Relaxed structures from a DFT study of Sn on N's site at the inversion domain boundary of the type IDB* on (10-10) in GaN (P63mc)

They can include metastable forms and reference structures, such as a clean host or a free molecule. Learned potentials proposed many of the starting structures, and made any amorphous part.

A guest at one site (Ga144N143Sn, charge -1), relaxed in r2SCAN:
288
Lattice="9.551 0 0 0 10.3685 0 0 0 33.1744" pbc="T T T"
N 0.004 3.16 0.845
N 3.18 3.16 0.845
N 6.368 3.164 0.833
Ga 6.368 5.111 0.84
N 0 8.344 0.827
N 3.185 8.344 0.827
N 6.368 8.344 0.803
Ga 0.005 10.298 0.834
Ga 3.18 10.298 0.834
Ga 6.368 10.296 0.783
Ga 0.001 5.111 0.851
Ga 3.183 5.111 0.851
N 1.592 0.559 1.746
N 4.794 0.575 1.686
N 7.941 0.575 1.686
Ga 4.786 7.696 1.732
Ga 7.95 7.696 1.732
Ga 1.592 2.508 1.779
Ga 4.778 2.524 1.763
Ga 7.958 2.524 1.763
N 1.592 5.749 1.756
N 4.781 5.746 1.752
N 7.955 5.746 1.752
Ga 1.592 7.705 1.753
N 4.796 8.342 3.546
N 7.939 8.342 3.546
Ga 4.817 10.295 3.509
Ga 7.918 10.295 3.509
N 1.592 3.135 3.611
N 4.781 3.155 3.595
N 7.955 3.155 3.595
Ga 1.592 5.084 3.602
Ga 4.786 5.101 3.606
Ga 7.949 5.101 3.606
N 1.592 8.342 3.579
Ga 1.592 10.299 3.614
N 3.256 0.577 4.393
N 9.479 0.577 4.393
Ga 3.203 7.659 4.444
Ga 9.532 7.659 4.444
N 6.368 0.562 4.489
Ga 6.368 2.517 4.525
N 3.185 5.728 4.484
N 9.55 5.728 4.484
N 6.368 5.754 4.531
Ga 6.368 7.704 4.504
Ga 3.189 2.527 4.554
Ga 9.547 2.527 4.554
Ga 3.493 10.187 6.173
Ga 9.243 10.187 6.173
N 3.294 8.227 6.253
N 9.442 8.227 6.253
N 6.368 8.369 6.338
N 6.368 3.182 6.356
N 3.21 3.277 6.36
N 9.525 3.277 6.36
Ga 6.368 5.112 6.395
Ga 3.193 5.206 6.382
Ga 9.543 5.206 6.382
Ga 6.368 10.316 6.368
Ga 1.592 7.889 7.24
N 4.865 0.607 7.274
N 7.871 0.607 7.274
Ga 4.763 2.577 7.26
Ga 7.972 2.577 7.26
Ga 1.592 2.72 7.325
N 4.801 5.747 7.308
N 7.934 5.747 7.308
N 1.592 5.828 7.271
Ga 4.81 7.706 7.253
Ga 7.925 7.706 7.253
Sn 1.592 0.282 7.419
Ga 4.756 0.678 9.235
Ga 7.98 0.678 9.235
N 4.765 2.663 9.223
N 7.97 2.663 9.223
Ga 1.592 5.872 9.224
Ga 4.782 5.879 9.247
Ga 7.953 5.879 9.247
N 1.592 7.822 9.249
N 4.772 7.869 9.21
N 7.963 7.869 9.21
N 1.592 2.813 9.364
Ga 1.592 0.844 9.676
N 6.368 0.073 10.142
Ga 6.368 3.284 10.096
N 6.368 5.239 10.144
Ga 0.012 8.51 10.108
Ga 3.172 8.51 10.108
Ga 6.368 8.5 10.094
Ga 3.222 3.346 10.164
Ga 9.513 3.346 10.164
N 3.201 5.279 10.151
N 9.535 5.279 10.151
N 3.261 0.079 10.318
N 9.475 0.079 10.318
Ga 6.368 0.716 11.98
N 3.2 2.682 12.021
N 6.368 2.671 11.972
N 9.536 2.682 12.021
Ga -0.001 5.922 11.979
Ga 3.185 5.922 11.979
Ga 6.368 5.906 11.971
N 3.187 7.864 11.982
N 6.368 7.857 11.96
N 9.549 7.864 11.982
Ga 3.235 0.732 12.101
Ga 9.5 0.732 12.101
N 1.592 0.088 12.946
Ga 1.592 3.319 12.899
Ga 4.792 3.318 12.906
Ga 7.944 3.318 12.906
N 1.592 5.271 12.897
N 4.78 5.269 12.902
N 7.955 5.269 12.902
Ga 1.592 8.501 12.886
Ga 4.782 8.492 12.887
Ga 7.953 8.492 12.887
N 4.819 0.072 12.97
N 7.916 0.072 12.97
N 1.592 2.673 14.75
Ga 1.592 5.904 14.726
Ga 4.778 5.902 14.73
Ga 7.958 5.902 14.73
N 1.592 7.855 14.737
N 4.779 7.851 14.739
N 7.956 7.851 14.739
Ga 1.592 0.72 14.766
Ga 4.795 0.718 14.776
Ga 7.941 0.718 14.776
N 4.783 2.671 14.754
N 7.952 2.671 14.754
Ga 3.186 8.49 15.644
Ga 9.55 8.49 15.644
N 3.188 0.075 15.673
N 6.368 0.068 15.703
N 9.547 0.075 15.673
Ga 3.186 3.309 15.651
Ga 6.368 3.311 15.664
Ga 9.55 3.309 15.651
N 0 5.26 15.651
N 3.184 5.26 15.651
N 6.368 5.261 15.657
Ga 6.368 8.487 15.652
Ga -0.001 0.709 17.498
Ga 3.185 0.709 17.498
Ga 6.368 0.709 17.515
N 0 2.661 17.494
N 3.185 2.661 17.494
N 6.368 2.662 17.503
Ga 0 5.893 17.48
Ga 3.184 5.893 17.48
Ga 6.368 5.893 17.486
N 0 7.845 17.488
N 3.185 7.845 17.488
N 6.368 7.843 17.494
N 1.592 0.065 18.411
N 4.773 0.064 18.419
N 7.963 0.064 18.419
Ga 1.592 3.299 18.398
Ga 4.774 3.3 18.403
Ga 7.961 3.3 18.403
N 1.592 5.251 18.4
N 4.774 5.251 18.403
N 7.961 5.251 18.403
Ga 1.592 8.482 18.395
Ga 4.775 8.482 18.398
Ga 7.96 8.482 18.398
Ga 1.592 0.697 20.241
Ga 4.774 0.697 20.246
Ga 7.961 0.697 20.246
N 1.592 2.65 20.238
N 4.775 2.65 20.241
N 7.96 2.65 20.241
Ga 1.592 5.881 20.233
Ga 4.775 5.881 20.235
Ga 7.96 5.881 20.235
N 1.592 7.834 20.234
N 4.775 7.834 20.237
N 7.96 7.834 20.237
Ga 0.001 3.292 21.141
Ga 3.183 3.292 21.141
Ga 6.368 3.292 21.142
N 0.001 5.24 21.149
N 3.183 5.24 21.149
N 6.368 5.24 21.149
Ga 0.001 8.475 21.139
Ga 3.183 8.475 21.139
Ga 6.368 8.475 21.139
N 0.002 0.055 21.155
N 3.182 0.055 21.155
N 6.368 0.055 21.155
Ga 0.001 0.686 22.995
Ga 3.183 0.686 22.995
Ga 6.368 0.686 22.996
N 0.001 2.63 22.978
N 3.184 2.63 22.978
N 6.368 2.63 22.978
Ga 0 5.87 22.992
Ga 3.184 5.87 22.992
Ga 6.368 5.87 22.992
N 0 7.813 22.975
N 3.184 7.813 22.975
N 6.368 7.813 22.976
N 1.592 0.053 23.867
N 4.776 0.053 23.868
N 7.96 0.053 23.868
Ga 1.592 3.257 23.858
Ga 4.776 3.257 23.858
Ga 7.96 3.257 23.858
N 1.592 5.238 23.867
N 4.776 5.238 23.868
N 7.96 5.238 23.868
Ga 1.592 8.441 23.855
Ga 4.776 8.441 23.856
Ga 7.96 8.441 23.856
N 1.592 3.18 25.799
N 4.776 3.18 25.799
N 7.96 3.18 25.799
Ga 1.592 5.16 25.81
Ga 4.776 5.16 25.811
Ga 7.96 5.16 25.811
N 1.592 8.363 25.795
N 4.776 8.363 25.796
N 7.96 8.363 25.796
Ga 1.592 10.344 25.808
Ga 4.776 10.344 25.809
Ga 7.96 10.344 25.809
N 0.001 0.605 26.685
N 3.183 0.605 26.685
N 6.368 0.604 26.686
Ga 0.001 2.547 26.676
Ga 3.184 2.548 26.676
Ga 6.368 2.547 26.676
N 0.001 5.788 26.689
N 3.184 5.788 26.689
N 6.368 5.788 26.69
Ga 0.001 7.731 26.672
Ga 3.183 7.731 26.672
Ga 6.368 7.731 26.672
N 0.001 3.179 28.517
N 3.183 3.179 28.517
N 6.368 3.178 28.518
Ga 0.001 5.126 28.528
Ga 3.183 5.126 28.528
Ga 6.368 5.126 28.529
N 0.002 8.362 28.511
N 3.182 8.363 28.511
N 6.368 8.363 28.512
Ga 0.002 10.311 28.521
Ga 3.182 10.311 28.521
Ga 6.368 10.311 28.523
N 1.592 0.584 29.423
N 4.773 0.585 29.417
N 7.963 0.585 29.417
Ga 1.592 2.537 29.434
Ga 4.774 2.537 29.432
Ga 7.961 2.537 29.432
N 1.592 5.767 29.431
N 4.775 5.768 29.428
N 7.96 5.768 29.428
Ga 1.592 7.72 29.428
Ga 4.774 7.72 29.424
Ga 7.961 7.72 29.424
N 1.592 3.169 31.266
N 4.773 3.169 31.264
N 7.963 3.169 31.264
Ga 1.592 5.12 31.274
Ga 4.773 5.119 31.269
Ga 7.962 5.119 31.269
N 1.592 8.353 31.257
N 4.772 8.353 31.252
N 7.963 8.353 31.252
Ga 1.592 10.305 31.262
Ga 4.769 10.305 31.254
Ga 7.966 10.305 31.254
N 6.368 0.579 32.132
N 0.003 0.574 32.165
N 3.182 0.574 32.165
Ga 0.002 2.526 32.19
Ga 3.182 2.526 32.19
Ga 6.368 2.529 32.18
N 0 5.757 32.179
N 3.184 5.757 32.179
N 6.368 5.756 32.17
Ga 0.001 7.709 32.177
Ga 3.183 7.709 32.177
Ga 6.368 7.706 32.16

A guest at one site (Ga144N143Sn, charge -1), relaxed in r2SCAN:
288
Lattice="9.551 0 0 0 10.3685 0 0 0 33.1744" pbc="T T T"
N 0 3.202 0.806
N 3.216 3.206 0.79
N 6.334 3.206 0.79
Ga 0 5.156 0.846
Ga 3.19 5.155 0.846
Ga 6.36 5.155 0.846
N 0 8.386 0.846
N 3.19 8.384 0.834
N 6.36 8.384 0.834
Ga 0 10.338 0.85
Ga 3.193 10.334 0.841
Ga 6.358 10.334 0.841
N 1.603 0.615 1.735
N 7.948 0.615 1.735
Ga 1.626 2.569 1.685
Ga 7.924 2.569 1.685
N 1.598 5.795 1.743
N 7.953 5.795 1.743
N 4.775 0.609 1.768
Ga 4.775 2.567 1.77
N 4.775 5.794 1.769
Ga 1.599 7.741 1.762
Ga 4.775 7.746 1.775
Ga 7.952 7.741 1.762
N 1.647 3.213 3.476
N 7.904 3.213 3.476
N 4.775 3.198 3.603
Ga 4.775 5.145 3.623
Ga 1.574 5.17 3.608
Ga 7.977 5.17 3.609
N 1.639 8.407 3.579
N 4.775 8.39 3.604
N 7.911 8.407 3.579
Ga 1.631 10.339 3.584
Ga 7.919 10.339 3.584
Ga 4.775 10.352 3.624
Ga 0 2.458 4.234
N 0 0.509 4.449
N 0 5.975 4.414
N 3.185 0.631 4.545
N 6.365 0.63 4.545
Ga 3.167 2.585 4.54
Ga 6.383 2.585 4.54
N 3.179 5.78 4.532
N 6.371 5.78 4.532
Ga 3.19 7.731 4.53
Ga 6.36 7.731 4.53
Ga 0 7.891 4.477
N 3.229 8.414 6.35
N 6.321 8.414 6.35
Ga 0 0.081 6.401
N 3.266 3.219 6.392
N 6.284 3.219 6.392
Sn -0.001 3.316 6.426
Ga 3.16 5.165 6.403
Ga 6.39 5.165 6.403
Ga 0 5.645 6.353
N 0 8.463 6.369
Ga 3.224 10.33 6.386
Ga 6.326 10.33 6.386
N 4.775 0.613 7.317
Ga 4.775 2.591 7.31
N 4.775 5.774 7.28
N 1.671 6.004 7.276
N 7.879 6.004 7.276
Ga 4.775 7.737 7.27
Ga 1.629 7.941 7.312
Ga 7.921 7.941 7.312
N 1.658 0.436 7.384
N 7.892 0.436 7.384
Ga 1.866 2.431 7.475
Ga 7.683 2.431 7.475
Ga 4.775 5.815 9.221
Ga 1.593 5.873 9.198
Ga 7.957 5.874 9.198
N 4.775 7.796 9.235
Ga 1.605 0.555 9.326
Ga 4.775 0.645 9.263
Ga 7.945 0.555 9.326
N 4.775 2.627 9.277
N 1.592 7.862 9.279
N 7.958 7.862 9.279
N 1.665 2.512 9.412
N 7.885 2.512 9.412
Ga -0.001 3.221 10.083
N 0 5.188 10.088
N 3.174 5.201 10.128
N 6.376 5.201 10.128
Ga 3.205 8.425 10.146
Ga 6.345 8.425 10.146
Ga 3.208 3.252 10.203
Ga 6.342 3.252 10.203
Ga 0 8.432 10.168
N 0 10.358 10.202
N 3.221 10.356 10.193
N 6.329 10.356 10.193
Ga -0.001 5.823 11.945
Ga 0 0.68 12.006
Ga 3.194 0.664 12.007
Ga 6.356 0.664 12.007
N -0.001 2.625 11.988
N 3.204 2.612 12.046
N 6.346 2.612 12.046
Ga 3.182 5.844 11.969
Ga 6.368 5.844 11.969
N 0 7.774 12.003
N 3.188 7.789 11.996
N 6.362 7.789 11.996
N 1.593 0.018 12.911
N 4.775 0.013 12.932
N 7.957 0.018 12.911
Ga 1.587 3.248 12.897
Ga 7.963 3.248 12.897
Ga 4.775 3.257 12.946
N 1.59 5.201 12.886
N 4.775 5.208 12.897
N 7.961 5.201 12.886
Ga 1.592 8.43 12.892
Ga 4.775 8.431 12.904
Ga 7.958 8.43 12.892
Ga 1.592 0.662 14.737
Ga 4.775 0.662 14.75
Ga 7.958 0.662 14.737
N 1.59 2.614 14.747
N 7.96 2.614 14.747
Ga 1.589 5.846 14.716
Ga 4.775 5.849 14.727
Ga 7.961 5.846 14.716
N 1.592 7.797 14.739
N 4.775 7.798 14.748
N 7.958 7.797 14.739
N 4.775 2.613 14.778
Ga 0 3.255 15.648
N -0.001 5.208 15.643
N 3.18 5.209 15.645
N 6.37 5.209 15.645
Ga 0 8.438 15.642
Ga 3.181 8.439 15.647
Ga 6.369 8.439 15.647
N 0 0.022 15.655
N 3.18 0.022 15.662
N 6.37 0.022 15.662
Ga 3.177 3.256 15.657
Ga 6.373 3.256 15.657
Ga 0 0.665 17.482
Ga 3.182 0.666 17.486
Ga 6.369 0.666 17.486
N 0 2.618 17.49
N 3.18 2.618 17.496
N 6.37 2.618 17.496
Ga 0 5.85 17.473
Ga 3.182 5.85 17.475
Ga 6.368 5.85 17.475
N 0 7.802 17.485
N 3.183 7.801 17.488
N 6.368 7.801 17.488
N 1.59 0.026 18.402
N 4.775 0.027 18.401
N 7.96 0.026 18.402
Ga 1.589 3.26 18.397
Ga 4.775 3.26 18.395
Ga 7.961 3.26 18.397
N 1.59 5.212 18.395
N 4.775 5.212 18.393
N 7.96 5.212 18.395
Ga 1.59 8.443 18.393
Ga 4.775 8.443 18.393
Ga 7.96 8.443 18.393
Ga 1.591 0.667 20.232
Ga 4.775 0.667 20.232
Ga 7.959 0.667 20.232
N 1.591 2.62 20.235
N 4.775 2.62 20.234
N 7.96 2.62 20.235
Ga 1.591 5.852 20.227
Ga 4.775 5.851 20.226
Ga 7.959 5.852 20.227
N 1.591 7.804 20.232
N 4.775 7.804 20.232
N 7.959 7.804 20.232
N 0 0.029 21.146
N 3.183 0.03 21.145
N 6.367 0.03 21.145
Ga 0 3.266 21.137
Ga 3.183 3.266 21.135
Ga 6.367 3.266 21.135
N 0 5.214 21.142
N 3.183 5.214 21.141
N 6.367 5.214 21.141
Ga 0 8.45 21.135
Ga 3.183 8.45 21.135
Ga 6.367 8.45 21.135
Ga 0 0.669 22.987
Ga 3.183 0.669 22.987
Ga 6.367 0.669 22.987
N 0 2.612 22.973
N 3.183 2.613 22.972
N 6.367 2.613 22.972
Ga 0 5.854 22.984
Ga 3.183 5.854 22.984
Ga 6.367 5.854 22.983
N 0 7.797 22.973
N 3.183 7.797 22.973
N 6.367 7.797 22.973
N 1.591 0.04 23.861
N 4.775 0.04 23.861
N 7.959 0.04 23.861
Ga 1.591 3.245 23.852
Ga 4.775 3.245 23.852
Ga 7.959 3.245 23.852
N 1.591 5.225 23.858
N 4.775 5.225 23.858
N 7.959 5.225 23.858
Ga 1.591 8.428 23.855
Ga 4.775 8.428 23.855
Ga 7.959 8.428 23.855
N 1.59 3.179 25.791
N 4.775 3.179 25.791
N 7.96 3.179 25.791
Ga 1.591 5.16 25.803
Ga 4.775 5.159 25.803
Ga 7.959 5.16 25.803
N 1.591 8.363 25.795
N 4.775 8.363 25.796
N 7.96 8.363 25.795
Ga 1.591 10.343 25.805
Ga 4.775 10.343 25.805
Ga 7.96 10.343 25.805
N 0 0.607 26.683
N 3.183 0.607 26.68
N 6.368 0.607 26.68
Ga 3.182 2.55 26.666
Ga 6.368 2.55 26.666
Ga 0 2.55 26.671
N 0 5.791 26.682
N 3.183 5.792 26.68
N 6.367 5.792 26.68
Ga 0 7.734 26.676
Ga 3.183 7.734 26.674
Ga 6.368 7.734 26.674
N 0 3.191 28.507
N 3.181 3.192 28.501
N 6.369 3.192 28.501
Ga 0 5.14 28.526
Ga 3.182 5.14 28.522
Ga 6.368 5.14 28.522
N 0 8.375 28.515
N 3.182 8.375 28.512
N 6.369 8.375 28.512
Ga 0 10.323 28.527
Ga 3.182 10.323 28.523
Ga 6.368 10.323 28.523
N 1.592 0.601 29.425
N 4.775 0.6 29.417
N 7.958 0.601 29.425
Ga 1.592 2.555 29.422
Ga 4.775 2.553 29.409
Ga 7.958 2.555 29.422
N 1.592 5.786 29.425
N 4.775 5.787 29.419
N 7.958 5.786 29.425
Ga 1.591 7.738 29.435
Ga 4.775 7.738 29.428
Ga 7.959 7.738 29.435
N 1.595 3.196 31.248
N 4.775 3.199 31.226
N 7.956 3.196 31.248
Ga 1.593 5.148 31.27
Ga 4.775 5.149 31.262
Ga 7.957 5.148 31.27
N 1.591 8.38 31.264
N 4.775 8.379 31.256
N 7.959 8.38 31.264
Ga 1.592 10.331 31.27
Ga 4.775 10.328 31.26
Ga 7.958 10.331 31.27
N 0 0.604 32.173
N 3.189 0.604 32.168
N 6.362 0.604 32.168
Ga 0 2.558 32.163
Ga 3.197 2.557 32.155
Ga 6.354 2.557 32.155
N 0 5.792 32.171
N 3.187 5.791 32.171
N 6.363 5.791 32.171
Ga 0 7.743 32.191
Ga 3.186 7.741 32.184
Ga 6.364 7.741 32.184

A guest at one site (Ga144N143Sn, charge -1), relaxed in r2SCAN:
288
Lattice="9.551 0 0 0 10.3685 0 0 0 33.1744" pbc="T T T"
N 3.191 3.182 0.831
N 6.36 3.182 0.831
Ga 0 5.119 0.847
Ga 3.191 5.127 0.846
Ga 6.36 5.127 0.846
N 0 8.383 0.834
N 3.201 8.368 0.81
N 6.349 8.368 0.81
Ga 3.224 10.322 0.757
Ga 6.326 10.322 0.757
N 0 3.168 0.854
Ga 0 10.339 0.859
N 1.668 0.599 1.639
N 7.882 0.599 1.639
N 4.775 0.588 1.733
N 1.593 5.784 1.721
N 7.957 5.784 1.721
Ga 1.602 7.713 1.714
Ga 7.948 7.713 1.714
Ga 4.775 2.545 1.771
Ga 1.601 2.554 1.794
Ga 7.949 2.554 1.794
N 4.775 5.772 1.776
Ga 4.775 7.724 1.764
Ga 1.844 10.202 3.441
Ga 7.706 10.202 3.441
N 4.775 3.178 3.609
N 1.665 3.353 3.567
N 7.885 3.353 3.567
Ga 4.775 5.117 3.626
Ga 1.628 5.27 3.602
Ga 7.922 5.27 3.602
N 1.667 8.249 3.559
N 7.883 8.249 3.559
N 4.775 8.371 3.596
Ga 4.775 10.326 3.595
N 3.269 0.599 4.538
N 6.281 0.599 4.538
Ga 3.162 2.547 4.518
Ga 6.389 2.547 4.518
Ga 0 2.985 4.54
Ga 3.221 7.705 4.548
Ga 6.329 7.705 4.548
Ga 0 7.835 4.538
Sn 0 0.646 4.61
N 0 5.83 4.559
N 3.22 5.778 4.58
N 6.331 5.778 4.58
N 3.173 3.164 6.389
N 6.378 3.164 6.389
Ga 3.191 5.109 6.413
Ga 6.359 5.109 6.413
N 3.188 8.385 6.382
N 6.362 8.385 6.382
Ga 3.169 10.335 6.394
Ga 6.382 10.336 6.394
N 0 3.345 6.503
Ga 0 5.256 6.462
N 0 8.246 6.493
Ga 0 10.177 6.797
N 4.775 0.565 7.305
Ga 1.568 2.548 7.293
Ga 4.775 2.536 7.265
Ga 7.983 2.547 7.293
N 1.639 5.768 7.33
N 4.775 5.763 7.304
N 7.912 5.768 7.33
Ga 1.639 7.722 7.308
Ga 7.912 7.722 7.308
Ga 4.775 7.755 7.276
N 1.66 0.557 7.461
N 7.89 0.557 7.461
Ga 4.775 0.653 9.245
N 4.775 2.638 9.232
Ga 4.775 5.846 9.241
N 4.775 7.829 9.236
N 1.593 2.665 9.271
N 7.958 2.665 9.271
Ga 1.601 5.84 9.264
Ga 7.95 5.84 9.264
N 1.601 7.827 9.264
N 7.95 7.827 9.264
Ga 1.63 0.693 9.351
Ga 7.92 0.693 9.351
Ga 0 3.286 10.13
Ga 3.194 3.276 10.122
Ga 6.356 3.276 10.122
Ga 0 8.462 10.122
Ga 3.191 8.458 10.131
Ga 6.36 8.458 10.131
N 0 0.041 10.179
N 3.215 0.029 10.203
N 6.335 0.029 10.203
N 0 5.229 10.152
N 3.194 5.22 10.155
N 6.356 5.22 10.155
Ga 0 0.689 12.004
Ga 3.199 0.689 12.013
Ga 6.352 0.689 12.013
N 0 2.639 11.989
N 3.188 2.639 11.985
N 6.362 2.639 11.985
Ga 0 5.877 11.98
Ga 3.187 5.871 11.983
Ga 6.363 5.871 11.983
N 0 7.825 11.982
N 3.188 7.818 11.987
N 6.363 7.818 11.987
N 1.595 0.044 12.911
N 4.775 0.04 12.935
N 7.955 0.044 12.911
Ga 1.594 3.276 12.886
Ga 4.775 3.277 12.894
Ga 7.957 3.276 12.886
N 1.592 5.229 12.895
N 4.775 5.228 12.904
N 7.958 5.229 12.895
Ga 1.593 8.46 12.886
Ga 4.775 8.457 12.896
Ga 7.957 8.46 12.886
Ga 1.592 0.684 14.736
Ga 7.958 0.684 14.736
N 1.593 2.636 14.733
N 4.775 2.637 14.739
N 7.958 2.636 14.733
Ga 1.592 5.868 14.724
Ga 4.775 5.868 14.73
Ga 7.959 5.868 14.724
N 1.592 7.82 14.732
N 4.775 7.818 14.739
N 7.958 7.82 14.732
Ga 4.775 0.685 14.75
Ga 0 3.275 15.638
Ga 3.182 3.276 15.643
Ga 6.368 3.276 15.643
N 0 5.227 15.643
N 3.182 5.227 15.646
N 6.368 5.227 15.646
Ga 0 8.459 15.638
Ga 3.182 8.458 15.642
Ga 6.368 8.458 15.642
N 0 0.042 15.65
N 3.181 0.042 15.657
N 6.37 0.042 15.657
Ga 0 0.681 17.479
Ga 3.182 0.681 17.483
Ga 6.368 0.681 17.483
N 0 2.633 17.479
N 3.183 2.633 17.482
N 6.367 2.633 17.482
Ga 0 5.865 17.474
Ga 3.183 5.865 17.476
Ga 6.368 5.865 17.476
N 0 7.817 17.478
N 3.183 7.817 17.481
N 6.368 7.817 17.481
N 1.59 0.039 18.395
N 4.775 0.04 18.395
N 7.96 0.039 18.395
Ga 1.591 3.273 18.389
Ga 4.775 3.273 18.39
Ga 7.96 3.273 18.389
N 1.591 5.224 18.391
N 4.775 5.224 18.391
N 7.96 5.224 18.391
Ga 1.591 8.456 18.389
Ga 4.775 8.456 18.389
Ga 7.96 8.456 18.389
Ga 1.591 0.676 20.228
Ga 4.775 0.676 20.228
Ga 7.959 0.676 20.228
N 1.591 2.629 20.226
N 4.775 2.629 20.226
N 7.959 2.629 20.226
Ga 1.591 5.86 20.226
Ga 4.775 5.86 20.226
Ga 7.959 5.86 20.226
N 1.591 7.812 20.225
N 4.775 7.812 20.225
N 7.959 7.812 20.225
N 0 0.036 21.137
N 3.183 0.036 21.137
N 6.367 0.036 21.137
Ga 0 3.272 21.131
Ga 3.183 3.272 21.131
Ga 6.367 3.272 21.131
N 0 5.22 21.137
N 3.183 5.22 21.137
N 6.367 5.22 21.137
Ga 0 8.456 21.13
Ga 3.183 8.456 21.13
Ga 6.367 8.456 21.13
Ga 0 0.672 22.98
Ga 3.183 0.671 22.981
Ga 6.367 0.671 22.981
N 0 2.615 22.966
N 3.183 2.615 22.967
N 6.367 2.615 22.967
Ga 0 5.855 22.982
Ga 3.183 5.855 22.983
Ga 6.367 5.855 22.983
N 0 7.798 22.963
N 3.183 7.798 22.964
N 6.367 7.798 22.964
N 1.591 0.039 23.85
N 7.96 0.039 23.85
Ga 1.591 8.427 23.847
Ga 4.775 8.428 23.848
Ga 7.959 8.427 23.847
N 4.775 0.04 23.851
Ga 1.591 3.244 23.85
Ga 4.775 3.244 23.851
Ga 7.959 3.244 23.85
N 1.591 5.225 23.855
N 4.775 5.225 23.856
N 7.959 5.225 23.855
N 1.59 3.175 25.789
N 4.775 3.175 25.79
N 7.96 3.175 25.789
Ga 1.591 5.155 25.802
Ga 4.775 5.155 25.803
Ga 7.96 5.155 25.802
N 1.59 8.358 25.785
N 4.775 8.358 25.786
N 7.96 8.358 25.785
Ga 1.589 10.34 25.794
Ga 4.775 10.34 25.797
Ga 7.961 10.34 25.794
N 0 0.602 26.671
N 3.18 0.603 26.665
N 6.37 0.603 26.665
Ga 0 2.545 26.671
Ga 3.182 2.545 26.669
Ga 6.369 2.545 26.669
N 0 5.785 26.68
N 3.183 5.785 26.677
N 6.368 5.785 26.677
Ga 0 7.728 26.668
Ga 3.182 7.728 26.664
Ga 6.369 7.728 26.664
N 0 3.183 28.509
N 3.18 3.183 28.506
N 6.371 3.183 28.506
Ga 0 5.131 28.525
Ga 3.181 5.13 28.521
Ga 6.369 5.13 28.521
N 0 8.366 28.505
N 3.18 8.366 28.5
N 6.37 8.366 28.5
Ga 0 10.315 28.514
Ga 3.177 10.315 28.505
Ga 6.374 10.315 28.505
N 1.589 0.591 29.41
N 4.775 0.595 29.376
N 7.961 0.591 29.41
Ga 1.59 2.544 29.432
Ga 4.775 2.546 29.42
Ga 7.96 2.544 29.432
N 1.592 5.775 29.424
N 4.775 5.773 29.415
N 7.959 5.775 29.424
Ga 1.591 7.728 29.426
Ga 4.775 7.724 29.411
Ga 7.96 7.728 29.426
N 4.775 3.186 31.247
N 4.775 8.363 31.233
Ga 4.775 10.315 31.204
N 1.588 3.182 31.262
N 7.962 3.182 31.262
Ga 1.591 5.133 31.272
Ga 4.775 5.132 31.26
Ga 7.96 5.133 31.272
N 1.592 8.366 31.254
N 7.959 8.366 31.254
Ga 1.587 10.32 31.256
Ga 7.963 10.32 31.256
N 3.203 0.597 32.104
N 6.347 0.597 32.104
N 0 0.588 32.163
Ga 0 2.537 32.196
Ga 3.187 2.546 32.178
Ga 6.364 2.546 32.178
N 0 5.775 32.176
N 3.188 5.771 32.171
N 6.362 5.771 32.171
Ga 0 7.732 32.182
Ga 3.19 7.721 32.165
Ga 6.36 7.721 32.165
